Relaxed structures: P63/mmc MoSe2(0001) on C2/m MgV2O6(001)

5 cells of MoSe2(0001) on 3 of MgV2O6(001), with [11-20] along [010]; the film is strained by +4.8% and −3.3% in the plane and +0.2% along its normal. The learned potential PET-MAD placed the film on the substrate, for up to three pairs of terminations. DFT then relaxed up to 6 Å on each side of the interface, with the rest of the substrate held and the rest of the film rigid, and the same atoms of each slab alone.

The interface (9 Mg, 20 Mo, 54 O, 40 Se and 18 V atoms), relaxed in r2SCAN+rVV10:
141
Lattice="3.4688 0 0 -1.7344 13.8636 0 0 0 57.6" pbc="T T F"
O 1.735 1.05 6.899
O 0.001 5.671 6.899
O 1.735 10.292 6.899
V 0.003 1.285 7.546
V 1.738 5.907 7.546
V 0.003 10.528 7.546
O 0.004 2.837 8.024
O 1.739 7.458 8.024
O 0.004 12.079 8.024
O 0.003 0.369 8.946
O 1.738 4.99 8.946
O 0.003 9.611 8.946
Mg -0.003 3.938 9.709
Mg 1.731 8.56 9.709
Mg -0.003 13.181 9.709
O 1.736 2.803 10.413
O 0.001 7.424 10.413
O 1.736 12.045 10.413
O 1.736 0.354 11.45
O 0.001 4.976 11.45
O 1.736 9.597 11.45
V 1.736 1.974 11.857
V 0.002 6.595 11.857
V 1.736 11.216 11.857
O 0 2.224 12.402
O 1.734 6.846 12.402
O 0 11.467 12.402
O 1.734 3.664 13.15
O 0 8.285 13.15
O 1.734 12.906 13.15
V 0 3.927 13.684
V 1.734 8.548 13.684
V 0 13.169 13.684
O 1.734 0.936 14.08
O 0 5.557 14.08
O 1.734 10.178 14.08
O 0 3.097 15.142
O 1.734 7.718 15.142
O 0 12.339 15.142
Mg 1.734 1.963 15.815
Mg 0 6.584 15.815
Mg 1.734 11.205 15.815
O 0 0.829 16.489
O 1.734 5.45 16.489
O 0 10.071 16.489
O 1.734 2.989 17.55
O 0 7.611 17.55
O 1.734 12.232 17.55
V 1.734 4.62 17.946
V 0 9.241 17.946
V -1.734 13.862 17.946
O 1.734 0.262 18.48
O 0 4.883 18.48
O 1.734 9.504 18.48
O 0 1.701 19.228
O 1.734 6.322 19.228
O 0 10.943 19.228
V 1.733 1.953 19.774
V 0 6.575 19.771
V 1.735 11.206 19.765
O 1.733 3.571 20.184
O 0.003 8.197 20.168
O 1.731 12.825 20.175
O 1.729 1.119 21.219
O 0.003 5.742 21.217
O 1.735 10.379 21.213
Mg 1.727 4.601 21.921
Mg 0.019 9.245 21.892
Mg 1.717 13.847 21.92
O 1.765 8.152 22.592
O -0.014 3.533 22.683
O -0.027 12.779 22.669
O -0.022 1.071 23.62
O 1.771 5.713 23.6
O -0.025 10.318 23.603
V 1.776 7.285 24.017
V -0.022 2.628 24.09
V -0.03 11.875 24.076
O 0.059 7.557 24.633
O 1.706 2.882 24.721
O 1.691 12.119 24.707
Se 3.122 1.776 27.552
Se 1.364 4.567 27.596
Se 1.366 10.053 27.589
Se -0.348 12.842 27.555
Se -0.389 7.297 27.651
Mo 1.384 0.869 29.192
Mo -0.366 3.643 29.223
Mo 1.38 11.957 29.206
Mo 1.353 6.412 29.285
Mo -0.372 9.189 29.259
Se 3.115 1.747 30.845
Se -0.354 12.86 30.845
Se 1.365 4.508 30.891
Se -0.38 7.317 30.927
Se 1.367 10.103 30.887
Se 1.369 0.939 34.128
Se -0.365 3.712 34.128
Se 1.369 6.484 34.128
Se -0.365 9.257 34.128
Se 1.369 12.03 34.128
Mo 3.103 1.834 35.781
Mo 1.369 4.607 35.781
Mo -0.365 7.38 35.781
Mo 1.369 10.153 35.781
Mo -0.365 12.925 35.781
Se 1.368 0.939 37.433
Se -0.367 3.712 37.433
Se 1.367 6.484 37.433
Se -0.367 9.257 37.433
Se 1.367 12.03 37.433
Se 3.102 1.849 40.701
Se 1.368 4.621 40.701
Se -0.367 7.394 40.701
Se 1.368 10.167 40.701
Se -0.367 12.939 40.701
Mo 1.367 0.953 42.352
Mo -0.367 3.726 42.352
Mo 1.367 6.498 42.352
Mo -0.367 9.271 42.352
Mo 1.367 12.044 42.352
Se 3.103 1.849 44.004
Se 1.368 4.621 44.004
Se -0.366 7.394 44.004
Se 1.368 10.167 44.004
Se -0.366 12.94 44.004
Se 1.369 0.933 47.338
Se -0.366 3.706 47.338
Se 1.369 6.479 47.338
Se -0.366 9.251 47.338
Se 1.369 12.024 47.338
Mo 3.104 1.826 48.98
Mo 1.369 4.598 48.98
Mo -0.365 7.371 48.98
Mo 1.369 10.144 48.98
Mo -0.365 12.916 48.98
Se 1.37 0.932 50.627
Se -0.365 3.704 50.627
Se 1.37 6.477 50.627
Se -0.365 9.25 50.627
Se 1.37 12.023 50.627

The strained slab of P63/mmc MoSe2(0001) alone (20 Mo and 40 Se atoms), relaxed in r2SCAN+rVV10:
60
Lattice="3.4688 0 0 -1.7344 13.8636 0 0 0 38.4" pbc="T T F"
Se 3.079 1.78 7.675
Se 1.344 4.553 7.675
Se -0.39 7.326 7.675
Se 1.344 10.099 7.675
Se -0.39 12.871 7.675
Mo 1.344 0.887 9.32
Mo -0.39 3.659 9.32
Mo 1.344 6.432 9.321
Mo -0.39 9.205 9.32
Mo 1.344 11.978 9.32
Se 3.079 1.78 10.967
Se 1.344 4.552 10.967
Se -0.39 7.325 10.967
Se 1.344 10.098 10.967
Se -0.39 12.87 10.967
Se 1.346 0.878 14.263
Se -0.388 3.65 14.263
Se 1.346 6.423 14.263
Se -0.388 9.196 14.263
Se 1.346 11.969 14.263
Mo 3.08 1.773 15.916
Mo 1.346 4.546 15.916
Mo -0.388 7.319 15.916
Mo 1.346 10.091 15.916
Mo -0.388 12.864 15.916
Se 1.345 0.878 17.568
Se -0.39 3.65 17.568
Se 1.345 6.423 17.568
Se -0.39 9.196 17.568
Se 1.345 11.969 17.568
Se 3.079 1.787 20.836
Se 1.345 4.56 20.836
Se -0.39 7.333 20.836
Se 1.345 10.105 20.836
Se -0.39 12.878 20.836
Mo 1.344 0.892 22.487
Mo -0.39 3.664 22.487
Mo 1.344 6.437 22.487
Mo -0.39 9.21 22.487
Mo 1.344 11.982 22.487
Se 3.08 1.787 24.138
Se 1.346 4.56 24.138
Se -0.389 7.333 24.138
Se 1.346 10.105 24.138
Se -0.389 12.878 24.138
Se 1.346 0.872 27.473
Se -0.388 3.645 27.473
Se 1.346 6.417 27.473
Se -0.388 9.19 27.473
Se 1.346 11.963 27.473
Mo 3.081 1.764 29.115
Mo 1.346 4.537 29.115
Mo -0.388 7.31 29.115
Mo 1.346 10.082 29.115
Mo -0.388 12.855 29.115
Se 1.347 0.87 30.762
Se -0.388 3.643 30.762
Se 1.347 6.416 30.762
Se -0.388 9.188 30.762
Se 1.347 11.961 30.762
